Relaxed structures: Fm-3m BaTe(100) on I-42m Zr3GeO8(001)

1 cell of BaTe(100) on 1 of Zr3GeO8(001), with [01-1] along [100]; the film is strained by +0.9% and +0.9% in the plane and +0.0% along its normal. The learned potential PET-MAD placed the film on the substrate, for up to three pairs of terminations. DFT then relaxed up to 6 Å on each side of the interface, with the rest of the substrate held and the rest of the film rigid, and the same atoms of each slab alone.

The interface (6 Ba, 4 Ge, 32 O, 6 Te and 12 Zr atoms), relaxed in r2SCAN+rVV10:
60
Lattice="5.0088 0 0 0 5.0088 0 0 0 53.76" pbc="T T F"
O 1.163 1.177 6.896
O 3.839 3.853 6.897
Zr 2.498 0.009 7.854
Zr 5.004 2.514 7.854
O 3.505 1.508 8.746
O 1.502 3.511 8.744
O 1.074 1.077 9.572
O 3.936 3.934 9.571
Ge 0 0 10.482
Zr 2.503 2.506 10.458
O 3.93 1.078 11.394
O 1.079 3.932 11.395
O 1.519 1.519 12.138
O 3.49 3.49 12.138
Zr 2.504 0 13.089
Zr 0 2.504 13.089
O 4.023 0.986 14.041
O 0.986 4.023 14.041
O 1.435 1.435 14.766
O 3.573 3.573 14.766
Zr 0 0 15.703
Ge 2.504 2.504 15.703
O 3.573 1.435 16.64
O 1.435 3.573 16.64
O 0.986 0.986 17.365
O 4.023 4.023 17.365
Zr 2.504 0 18.317
Zr 0 2.504 18.317
O 3.49 1.519 19.268
O 1.519 3.49 19.268
O 1.069 1.069 19.993
O 3.94 3.94 19.993
Ge 0 0 20.93
Zr 2.504 2.504 20.93
O 3.941 1.068 21.857
O 1.068 3.941 21.857
O 1.525 1.525 22.615
O 3.482 3.482 22.614
Zr 5.004 2.498 23.547
Zr 2.498 5.005 23.547
O 3.997 1.001 24.482
O 1.002 3.997 24.482
O 1.374 1.373 25.289
O 3.624 3.624 25.288
Ge 2.499 2.499 26.105
Zr 5.002 5.001 26.197
O 3.559 1.437 27.026
O 1.438 3.559 27.026
Ba 2.484 2.482 29.409
Te 4.987 4.986 29.397
Te 2.475 2.471 32.908
Ba 4.98 4.975 32.883
Ba 2.473 2.468 36.391
Te 4.977 4.972 36.391
Te 2.473 2.468 39.902
Ba 4.977 4.972 39.902
Ba 2.48 2.473 43.417
Te 4.98 4.978 43.396
Ba 4.984 4.974 46.809
Te 2.478 2.472 46.887

The strained slab of Fm-3m BaTe(100) alone (6 Ba and 6 Te atoms), relaxed in r2SCAN+rVV10:
12
Lattice="5.0088 0 0 0 5.0088 0 0 0 30.72" pbc="T T F"
Te 4.961 4.95 6.615
Ba 2.461 2.441 6.698
Te 2.453 2.446 10.113
Ba 4.958 4.948 10.09
Ba 2.452 2.437 13.608
Te 4.957 4.941 13.608
Te 2.452 2.437 17.12
Ba 4.957 4.941 17.12
Ba 2.459 2.442 20.635
Te 4.96 4.947 20.614
Ba 4.963 4.944 24.026
Te 2.457 2.441 24.105

The interface (6 Ba, 4 Ge, 32 O, 6 Te and 12 Zr atoms), relaxed in r2SCAN+rVV10:
60
Lattice="5.0088 0 0 0 5.0088 0 0 0 53.76" pbc="T T F"
O 1.334 1.342 6.807
O 3.663 3.671 6.806
Ge 2.499 2.505 7.513
Zr 5.003 0.002 7.743
O 3.58 1.425 8.474
O 1.418 3.585 8.475
O 0.961 0.966 9.409
O 4.038 4.044 9.408
Zr 2.501 0.003 10.299
Zr 5.007 2.507 10.299
O 3.478 1.532 11.229
O 1.53 3.48 11.228
O 1.069 1.069 11.991
O 3.94 3.94 11.991
Ge 0 0 12.928
Zr 2.504 2.504 12.928
O 3.94 1.069 13.865
O 1.069 3.94 13.865
O 1.519 1.519 14.59
O 3.49 3.49 14.59
Zr 2.504 0 15.542
Zr 0 2.504 15.542
O 4.023 0.986 16.494
O 0.986 4.023 16.494
O 1.435 1.435 17.219
O 3.573 3.573 17.219
Zr 0 0 18.155
Ge 2.504 2.504 18.155
O 3.573 1.435 19.093
O 1.435 3.573 19.093
O 0.986 0.986 19.817
O 4.023 4.023 19.817
Zr 2.504 0 20.769
Zr 0 2.504 20.769
O 3.497 1.539 21.708
O 1.513 3.469 21.707
O 1.144 1.027 22.48
O 3.866 3.981 22.48
Zr 2.505 2.504 23.414
Ge 0 5.008 23.363
O 4.069 1.226 24.222
O 0.941 3.782 24.222
O 1.631 1.366 25.23
O 3.379 3.642 25.229
Zr 0.001 2.504 25.796
Zr 2.505 0 26.418
O 4.031 1.284 27.012
O 0.979 3.725 27.012
Ba 0.003 2.502 29.413
Te 2.507 5.006 29.538
Te 0.005 2.501 32.961
Ba 2.51 5.005 32.98
Ba 0.006 2.5 36.467
Te 2.51 5.005 36.467
Te 0.006 2.5 39.978
Ba 2.51 5.005 39.978
Te 2.513 0.002 43.472
Ba 0.013 2.506 43.494
Ba 2.517 5.007 46.885
Te 0.011 2.505 46.963
